Relaxed structures from a DFT study of a free-standing (100) film of 8 cation layers cut from tetragonal (P42/nmc) ZrO2; indexed on a 3.6 × 3.6 × 5.2 Å cell, with 2 H2O taken up on each face per 37 Å² cell

They can include metastable forms, forms that only their symmetry keeps from distorting, and reference structures, such as a clean host or a free molecule. Many lattices were held, and may come from another functional. Learned potentials proposed many of the starting structures, and made any amorphous part.

A film (8 H, 36 O and 16 Zr atoms), relaxed in r2SCAN+rVV10:
60
Lattice="5.2038 0 0 0 7.1895 0 0 0 31.5" pbc="T T F"
H 2.629 0.768 6.98
H 2.628 4.365 6.981
O 2.682 3.593 7.551
O 2.683 7.186 7.551
H 4.528 1.823 8.563
H 4.527 5.417 8.563
O 4.003 1.816 9.371
O 4.003 5.41 9.372
Zr 2.425 3.579 9.522
Zr 2.425 7.174 9.522
O 1.409 1.785 9.571
O 1.41 5.38 9.571
O 3.623 0.017 11.234
Zr 5.166 1.786 11.232
O 3.623 3.611 11.234
Zr 5.166 5.381 11.232
O 0.991 3.587 11.323
O 0.991 7.182 11.323
O 1.55 1.793 13.057
O 4.146 1.808 13.055
Zr 2.589 3.59 13.069
O 1.55 5.388 13.057
O 4.146 5.403 13.055
Zr 2.589 7.185 13.069
Zr 5.202 1.794 14.839
O 1.04 3.592 14.849
Zr 5.202 5.389 14.839
O 1.04 7.187 14.849
O 3.641 0.009 14.855
O 3.641 3.603 14.855
O 4.173 1.805 16.647
O 4.173 5.4 16.647
O 1.57 1.795 16.653
Zr 2.612 3.591 16.663
O 1.57 5.389 16.653
Zr 2.612 7.186 16.663
O 3.668 0.01 18.447
Zr 0.021 1.792 18.433
O 1.06 3.59 18.445
O 3.668 3.605 18.447
Zr 0.021 5.387 18.434
O 1.06 7.185 18.445
O 1.62 1.79 20.18
O 1.62 5.385 20.18
O 4.191 1.812 20.269
Zr 2.65 3.584 20.271
O 4.191 5.406 20.269
Zr 2.65 7.179 20.271
O 1.202 3.583 21.931
O 1.202 7.177 21.931
Zr 0.186 1.782 21.98
Zr 0.186 5.377 21.98
O 3.813 0.017 22.131
O 3.813 3.612 22.131
H 3.289 0.023 22.94
H 3.289 3.618 22.94
O 5.133 1.795 23.951
O 5.133 5.39 23.951
H 5.189 2.568 24.52
H 5.189 6.163 24.52

A film (8 H, 36 O and 16 Zr atoms), relaxed in r2SCAN+rVV10:
60
Lattice="5.2038 0 0 0 7.1895 0 0 0 31.6" pbc="T T F"
H 2.542 0.783 6.993
H 2.602 4.348 6.981
O 2.576 0.005 7.556
O 2.68 3.582 7.557
H 4.48 1.805 8.556
H 4.487 5.43 8.564
O 3.962 1.788 9.368
O 3.964 5.433 9.373
Zr 2.391 3.578 9.525
Zr 2.379 7.172 9.533
O 1.369 1.797 9.578
O 1.37 5.366 9.57
O 3.585 0.017 11.248
Zr 5.127 1.786 11.224
O 3.591 3.604 11.225
Zr 5.129 5.38 11.228
O 0.96 3.587 11.347
O 0.949 7.18 11.303
O 1.518 1.779 13.062
O 4.115 1.818 13.056
Zr 2.55 3.591 13.075
O 1.521 5.404 13.061
O 4.116 5.383 13.055
Zr 2.57 7.187 13.089
Zr 5.182 1.789 14.825
O 1.013 3.593 14.809
Zr 5.183 5.399 14.829
O 1.022 0 14.886
O 3.614 0.003 14.855
O 3.627 3.595 14.864
O 4.154 5.43 16.643
O 1.567 1.85 16.652
O 4.153 1.756 16.653
Zr 2.625 3.608 16.656
O 1.547 5.344 16.655
Zr 2.594 7.177 16.724
O 0.972 0.002 18.239
Zr 0.064 1.811 18.366
O 3.7 3.631 18.413
Zr 0.012 5.398 18.42
O 3.627 7.119 18.537
O 1.108 3.609 18.572
O 1.676 1.695 20.208
O 4.266 1.855 20.2
O 1.679 5.549 20.225
Zr 2.673 3.61 20.267
O 4.244 5.261 20.361
Zr 2.915 0.023 20.514
Zr 0.287 1.767 21.846
O 1.175 3.642 21.787
Zr 0.355 5.568 21.944
O 4.206 0.033 22.078
O 1.505 0.075 22.187
O 3.738 3.209 22.169
H 3.246 3.374 22.976
O 0.218 4.913 23.936
O 0.327 2.336 24.075
H 0.301 3.365 24.113
H 1.085 2.039 24.586
H 5.038 5.467 24.619

A film (8 H, 36 O and 16 Zr atoms), relaxed in r2SCAN+rVV10:
60
Lattice="5.2038 0 0 0 7.1895 0 0 0 31.8" pbc="T T F"
H 2.739 3.524 7.024
H 1.49 6.956 7.058
H 2.27 5.629 7.532
O 2.246 6.658 7.572
O 2.353 4.078 7.706
H 4.523 5.614 8.677
O 1.066 1.735 9.463
O 4.021 5.763 9.482
O 3.568 1.767 9.569
Zr 2.217 3.43 9.702
Zr 2.28 0.036 9.803
O 1.386 5.349 9.854
Zr 4.86 1.78 11.132
O 3.526 3.727 11.291
O 0.884 0.104 11.428
O 0.891 3.447 11.43
Zr 5.099 5.381 11.378
O 3.504 7.136 11.449
O 4.148 1.869 13.115
O 1.465 5.393 13.082
Zr 2.552 3.594 13.235
O 4.076 5.355 13.238
Zr 2.526 7.18 13.299
O 1.599 1.789 13.403
Zr 5.193 1.805 14.912
O 3.631 0.043 15
O 1.03 3.645 14.96
O 3.641 3.558 15.014
Zr 5.165 5.393 14.984
O 1.023 7.144 15.026
O 1.578 1.846 16.774
O 4.173 1.759 16.8
Zr 2.639 3.598 16.818
O 1.57 5.346 16.841
O 4.163 5.433 16.787
Zr 2.612 7.185 16.888
O 1.002 0.012 18.398
Zr 0.076 1.811 18.5
O 3.729 3.636 18.563
Zr 0.049 5.397 18.566
O 1.137 3.598 18.717
O 3.657 7.12 18.685
O 4.301 1.853 20.349
O 1.717 1.696 20.371
Zr 2.705 3.608 20.422
O 1.71 5.543 20.37
O 4.279 5.263 20.51
Zr 2.945 0.019 20.667
O 1.213 3.642 21.947
Zr 0.321 1.764 21.995
Zr 0.384 5.562 22.099
O 4.237 0.034 22.23
O 1.535 0.066 22.337
O 3.78 3.221 22.318
H 3.281 3.373 23.123
O 0.243 4.912 24.094
O 0.354 2.331 24.227
H 0.328 3.36 24.267
H 1.11 2.033 24.741
H 5.059 5.465 24.776
